Relaxed structures: Pbcm PbO(100) on P63/mmc WSe2(0001)

2 cells of PbO(100) on 6 of WSe2(0001), with [010] along [1-100]; the film is strained by +4.8% and +3.9% in the plane and −1.6% along its normal. The learned potential PET-MAD placed the film on the substrate, for up to three pairs of terminations. DFT then relaxed up to 6 Å on each side of the interface, with the rest of the substrate held and the rest of the film rigid, and the same atoms of each slab alone.

The interface (32 O, 32 Pb, 48 Se and 24 W atoms), relaxed in r2SCAN+rVV10:
136
Lattice="0 5.7146 0 -9.8979 0 0 0 0 60.48" pbc="T T F"
Se -8.242 0.946 6.81
Se -4.942 0.946 6.81
Se -1.643 0.946 6.81
Se -9.892 3.803 6.81
Se -6.592 3.803 6.81
Se -3.293 3.803 6.81
W -9.894 1.898 8.473
W -6.595 1.898 8.473
W -3.296 1.898 8.473
W -8.245 4.755 8.473
W -4.945 4.755 8.473
W -1.646 4.755 8.473
Se -8.245 0.945 10.134
Se -4.945 0.945 10.134
Se -1.646 0.945 10.134
Se -9.894 3.803 10.134
Se -6.595 3.803 10.134
Se -3.296 3.803 10.134
Se -6.599 1.905 13.449
Se -3.299 1.905 13.449
Se 0 1.905 13.449
Se -8.248 4.762 13.449
Se -4.949 4.762 13.449
Se -1.65 4.762 13.449
W -8.248 0.952 15.116
W -4.949 0.952 15.116
W -1.65 0.952 15.116
W -6.599 3.81 15.116
W -3.299 3.81 15.116
W 0 3.81 15.116
Se -6.599 1.905 16.782
Se -3.299 1.905 16.782
Se 0 1.905 16.782
Se -8.248 4.762 16.782
Se -4.949 4.762 16.782
Se -1.65 4.762 16.782
Se -8.248 0.952 19.991
Se -4.949 0.952 19.991
Se -1.65 0.952 19.991
Se -6.599 3.81 19.991
Se -3.299 3.81 19.991
Se 0 3.81 19.991
W -6.599 1.905 21.657
W -3.299 1.905 21.657
W 0 1.905 21.657
W -8.248 4.762 21.657
W -4.949 4.762 21.657
W -1.65 4.762 21.657
Se -8.248 0.952 23.324
Se -4.949 0.952 23.324
Se -1.65 0.952 23.324
Se -6.599 3.81 23.324
Se -3.299 3.81 23.324
Se 0 3.81 23.324
Se -6.61 1.858 26.633
Se -3.314 1.866 26.631
Se -0.01 1.866 26.63
Se -8.259 4.719 26.629
Se -4.962 4.719 26.63
Se -1.662 4.725 26.628
W -8.262 0.906 28.298
W -4.96 0.906 28.299
W -1.662 0.915 28.294
W -6.611 3.763 28.297
W -3.311 3.772 28.297
W -0.013 3.772 28.296
Se -6.611 1.854 29.965
Se -3.309 1.867 29.964
Se -0.014 1.867 29.963
Se -8.259 4.714 29.966
Se -4.963 4.713 29.966
Se -1.661 4.731 29.962
Pb -9.153 0.523 33.431
Pb -4.218 0.523 33.433
Pb -1.737 3.125 33.434
Pb -6.686 3.152 33.439
O -6.386 0.99 34.004
O -1.433 0.967 33.995
O -8.856 2.68 34.002
O -3.91 2.679 34.003
O -6.38 3.846 35.529
O -1.429 3.834 35.519
O -8.853 5.53 35.517
O -3.907 5.532 35.517
Pb -6.688 0.286 36.097
Pb -1.737 0.274 36.088
Pb -9.158 3.376 36.095
Pb -4.211 3.378 36.095
Pb -9.175 0.474 39.237
Pb -4.226 0.474 39.237
Pb -6.696 3.064 39.256
Pb -1.747 3.064 39.256
O -6.468 0.892 39.818
O -1.519 0.892 39.818
O -8.939 2.633 39.807
O -3.99 2.633 39.807
O -8.931 5.501 41.335
O -3.982 5.501 41.335
O -6.462 3.764 41.358
O -1.513 3.764 41.358
Pb -6.697 0.21 41.922
Pb -1.748 0.21 41.922
Pb -9.166 3.329 41.905
Pb -4.217 3.329 41.905
Pb -9.175 0.474 45.061
Pb -4.226 0.474 45.061
Pb -6.696 3.064 45.08
Pb -1.747 3.064 45.08
O -6.468 0.892 45.642
O -1.519 0.892 45.642
O -8.939 2.633 45.631
O -3.99 2.633 45.631
O -6.462 3.764 47.181
O -1.513 3.764 47.181
O -8.931 5.501 47.158
O -3.982 5.501 47.158
Pb -6.697 0.21 47.745
Pb -1.748 0.21 47.745
Pb -9.166 3.329 47.728
Pb -4.217 3.329 47.728
Pb -9.178 0.458 50.933
Pb -4.229 0.458 50.933
Pb -6.705 3.063 50.937
Pb -1.756 3.063 50.937
O -6.4 0.907 51.514
O -1.451 0.907 51.514
O -8.875 2.612 51.517
O -3.926 2.612 51.517
O -6.396 3.768 53.021
O -1.447 3.768 53.021
O -8.87 5.473 53.019
O -3.921 5.473 53.019
Pb -6.708 0.209 53.598
Pb -1.759 0.209 53.598
Pb -9.181 3.317 53.601
Pb -4.232 3.317 53.601

The strained slab of Pbcm PbO(100) alone (32 O and 32 Pb atoms), relaxed in r2SCAN+rVV10:
64
Lattice="0 5.7146 0 -9.8979 0 0 0 0 33.6" pbc="T T F"
Pb -9.202 0.49 6.689
Pb -4.253 0.49 6.691
Pb -6.727 3.098 6.693
Pb -1.777 3.096 6.694
O -6.415 0.942 7.271
O -1.465 0.94 7.272
O -8.89 2.645 7.272
O -3.941 2.646 7.274
O -6.421 3.799 8.777
O -1.473 3.8 8.778
O -8.897 5.506 8.772
O -3.948 5.506 8.775
Pb -6.726 0.238 9.356
Pb -1.776 0.239 9.358
Pb -9.2 3.35 9.357
Pb -4.251 3.35 9.358
Pb -9.179 0.446 12.548
Pb -4.23 0.446 12.548
Pb -6.7 3.036 12.567
Pb -1.751 3.036 12.567
O -6.472 0.864 13.129
O -1.523 0.864 13.129
O -8.943 2.605 13.118
O -3.994 2.605 13.118
O -8.935 5.473 14.646
O -3.986 5.473 14.646
O -6.466 3.736 14.668
O -1.517 3.736 14.668
Pb -6.701 0.182 15.233
Pb -1.752 0.182 15.233
Pb -9.17 3.301 15.216
Pb -4.221 3.301 15.216
Pb -9.179 0.446 18.371
Pb -4.23 0.446 18.371
Pb -6.7 3.036 18.39
Pb -1.751 3.036 18.39
O -8.943 2.605 18.941
O -3.994 2.605 18.941
O -6.472 0.864 18.952
O -1.523 0.864 18.952
O -6.466 3.736 20.491
O -1.517 3.736 20.491
O -8.935 5.473 20.469
O -3.986 5.473 20.469
Pb -9.17 3.301 21.039
Pb -4.221 3.301 21.039
Pb -6.701 0.182 21.056
Pb -1.752 0.182 21.056
Pb -9.183 0.43 24.243
Pb -4.234 0.43 24.243
Pb -6.709 3.035 24.247
Pb -1.76 3.035 24.247
O -6.404 0.879 24.825
O -1.455 0.879 24.825
O -8.879 2.585 24.828
O -3.93 2.585 24.828
O -6.401 3.741 26.331
O -1.452 3.741 26.331
O -8.874 5.445 26.33
O -3.925 5.445 26.33
Pb -6.712 0.181 26.909
Pb -1.763 0.181 26.909
Pb -9.186 3.289 26.911
Pb -4.237 3.289 26.911
